Relaxed structures: I41/amd Sn(101) on C2/m NbAs2(10-1)

6 cells of Sn(101) on 4 of NbAs2(10-1), with [13-1] along [111]; the film is strained by +2.6% and −0.2% in the plane and −0.9% along its normal. The learned potential PET-MAD placed the film on the substrate, for up to three pairs of terminations. DFT then relaxed up to 6 Å on each side of the interface, with the rest of the substrate held and the rest of the film rigid, and the same atoms of each slab alone.

The interface (As64Nb32Sn60), relaxed in r2SCAN+rVV10:
156
Lattice="3.4045 8.7606 0 -10.2135 8.7606 0 0 0 40.32" pbc="T T F"
As -6.808 8.428 6.809
As -3.403 8.428 6.809
As 0.001 8.428 6.809
As -6.808 17.188 6.809
As -3.405 3.318 7.29
As 0 3.318 7.29
As -6.809 12.078 7.29
As -3.405 12.078 7.29
Nb -8.516 10.199 7.956
Nb -5.111 10.199 7.956
Nb -1.707 10.199 7.956
Nb 1.698 10.199 7.956
Nb -5.108 7.22 8.479
Nb -1.703 7.22 8.479
Nb 1.701 7.22 8.479
Nb -5.108 15.98 8.479
As -3.403 5.174 8.836
As 0.002 5.174 8.836
As -6.807 13.935 8.836
As -3.403 13.935 8.836
As -0.002 0.16 9.67
As -6.811 8.921 9.67
As -3.407 8.921 9.67
As -0.002 8.921 9.67
As -1.704 2.635 10.332
As -8.513 11.396 10.332
As -5.109 11.396 10.332
As -1.704 11.396 10.332
As -5.109 6.361 10.983
As -1.704 6.361 10.983
As 1.7 6.361 10.983
As -5.109 15.122 10.983
Nb -3.407 4.376 11.473
Nb -0.002 4.376 11.473
Nb -6.811 13.136 11.473
Nb -3.407 13.136 11.473
Nb 0 1.377 12.059
Nb -6.809 10.138 12.059
Nb -3.405 10.138 12.059
Nb 0 10.138 12.059
As -8.511 8.159 12.591
As -5.107 8.159 12.591
As -1.702 8.159 12.591
As 1.702 8.159 12.591
As -1.702 3.121 13.235
As -8.511 11.882 13.235
As -5.107 11.882 13.235
As -1.702 11.882 13.235
As -3.405 5.562 13.953
As 0 5.562 13.953
As -6.809 14.322 13.953
As -3.405 14.322 13.953
As 0 0.524 14.598
As -6.809 9.285 14.598
As -3.405 9.285 14.598
As 0 9.285 14.598
Nb -8.511 7.306 15.129
Nb -5.107 7.306 15.129
Nb -1.702 7.306 15.129
Nb 1.702 7.306 15.129
Nb -1.711 4.321 15.686
Nb -8.506 13.076 15.705
Nb -5.102 13.081 15.712
Nb -1.705 13.088 15.697
As -0.003 2.352 16.22
As -6.802 11.107 16.246
As -3.413 11.114 16.234
As -0.023 11.106 16.213
As -0.001 6.057 16.839
As -6.81 6.072 16.874
As -3.408 6.074 16.872
As -6.81 14.812 16.862
As 1.688 8.539 17.53
As -5.091 8.52 17.588
As -1.721 8.521 17.551
As -8.514 8.552 17.561
As -1.756 3.493 18.236
As -8.522 12.259 18.313
As -5.08 12.271 18.337
As -1.683 12.262 18.276
Nb -0.059 1.51 18.736
Nb -0.033 10.243 18.727
Nb -3.369 10.25 18.744
Nb -6.799 10.274 18.772
Nb 0.001 7.268 19.213
Nb -3.386 7.239 19.337
Nb -6.8 7.305 19.302
Nb -6.83 16.03 19.257
As -1.64 5.36 19.873
As 1.665 5.39 19.906
As -5.127 5.389 19.975
As -5.108 14.169 19.951
As 1.662 8.946 20.41
As -8.568 9.032 20.358
As -1.668 8.936 20.467
As -5.077 9.039 20.477
Sn -0.733 3.073 21.209
Sn -2.682 11.669 21.283
Sn -6.859 11.358 21.614
Sn -6.639 6.828 22.221
Sn -6.968 15.705 22.224
Sn -3.294 6.152 22.284
Sn -3.37 3.059 22.491
Sn 1.353 4.563 22.61
Sn 0.182 8.534 22.713
Sn -4.837 13.149 22.697
Sn -3.727 9.264 22.961
Sn -8.362 9.195 23.067
Sn -0.774 5.999 24.279
Sn -5.168 5.85 24.755
Sn -0.129 1.537 24.922
Sn -5.794 10.287 24.863
Sn -1.163 10.344 24.925
Sn -6.284 14.674 25.026
Sn -2.215 3.571 25.417
Sn -3.43 12.203 25.442
Sn -2.918 7.753 25.494
Sn 1.602 7.819 25.462
Sn -8.006 12.213 25.48
Sn -7.34 7.76 25.558
Sn -3.953 4.935 27.567
Sn 0.587 4.935 27.567
Sn -9.06 9.315 27.567
Sn -4.52 9.315 27.567
Sn 0.019 9.315 27.567
Sn -5.088 13.696 27.567
Sn -1.108 2.484 28.237
Sn -6.215 6.864 28.237
Sn -1.675 6.864 28.237
Sn -6.782 11.244 28.237
Sn -2.243 11.244 28.237
Sn -7.349 15.625 28.237
Sn -2.732 3.908 30.473
Sn -7.839 8.289 30.473
Sn -3.3 8.289 30.473
Sn 1.24 8.289 30.473
Sn -8.406 12.669 30.473
Sn -3.867 12.669 30.473
Sn 0.072 1.499 30.939
Sn -5.035 5.879 30.939
Sn -0.495 5.879 30.939
Sn -5.602 10.259 30.939
Sn -1.063 10.259 30.939
Sn -6.17 14.64 30.939
Sn -1.539 2.878 33.141
Sn -6.646 7.258 33.141
Sn -2.106 7.258 33.141
Sn 2.433 7.258 33.141
Sn -7.213 11.639 33.141
Sn -2.674 11.639 33.141
Sn -3.776 4.793 33.508
Sn 0.764 4.793 33.508
Sn -8.882 9.173 33.508
Sn -4.343 9.173 33.508
Sn 0.196 9.173 33.508
Sn -4.91 13.553 33.508

The strained slab of I41/amd Sn(101) alone (Sn60), relaxed in r2SCAN+rVV10:
60
Lattice="3.4045 8.7606 0 -10.2135 8.7606 0 0 0 25.6" pbc="T T F"
Sn -1.348 2.613 7.384
Sn -6.454 6.994 7.384
Sn -1.915 6.994 7.384
Sn 2.624 6.994 7.384
Sn -7.022 11.374 7.384
Sn -2.482 11.374 7.384
Sn -3.585 4.514 7.523
Sn 0.954 4.514 7.523
Sn -8.692 8.895 7.523
Sn -4.152 8.895 7.523
Sn 0.387 8.895 7.523
Sn -4.72 13.275 7.523
Sn 0.052 1.44 9.779
Sn -5.055 5.821 9.779
Sn -0.516 5.821 9.779
Sn -5.622 10.201 9.779
Sn -1.083 10.201 9.779
Sn -6.19 14.581 9.779
Sn -2.333 3.473 10.3
Sn -7.44 7.853 10.3
Sn -2.901 7.853 10.3
Sn 1.639 7.853 10.3
Sn -8.007 12.233 10.3
Sn -3.468 12.234 10.3
Sn -3.969 4.887 12.462
Sn 0.57 4.887 12.462
Sn -9.076 9.267 12.462
Sn -4.537 9.267 12.462
Sn 0.002 9.267 12.462
Sn -5.104 13.648 12.462
Sn -1.125 2.436 13.132
Sn -6.231 6.816 13.132
Sn -1.692 6.816 13.132
Sn -6.799 11.196 13.132
Sn -2.259 11.196 13.132
Sn -7.366 15.577 13.132
Sn -2.749 3.861 15.368
Sn -7.856 8.241 15.368
Sn -3.316 8.241 15.368
Sn 1.223 8.241 15.368
Sn -8.423 12.621 15.368
Sn -3.884 12.621 15.368
Sn 0.055 1.451 15.834
Sn -5.051 5.831 15.834
Sn -0.512 5.831 15.834
Sn -5.619 10.212 15.834
Sn -1.079 10.211 15.834
Sn -6.186 14.592 15.834
Sn -1.556 2.83 18.036
Sn -6.662 7.21 18.036
Sn -2.123 7.21 18.036
Sn 2.416 7.21 18.036
Sn -7.23 11.591 18.036
Sn -2.69 11.591 18.036
Sn -3.792 4.745 18.403
Sn 0.747 4.745 18.403
Sn -8.899 9.125 18.403
Sn -4.36 9.125 18.403
Sn 0.18 9.125 18.403
Sn -4.927 13.505 18.403
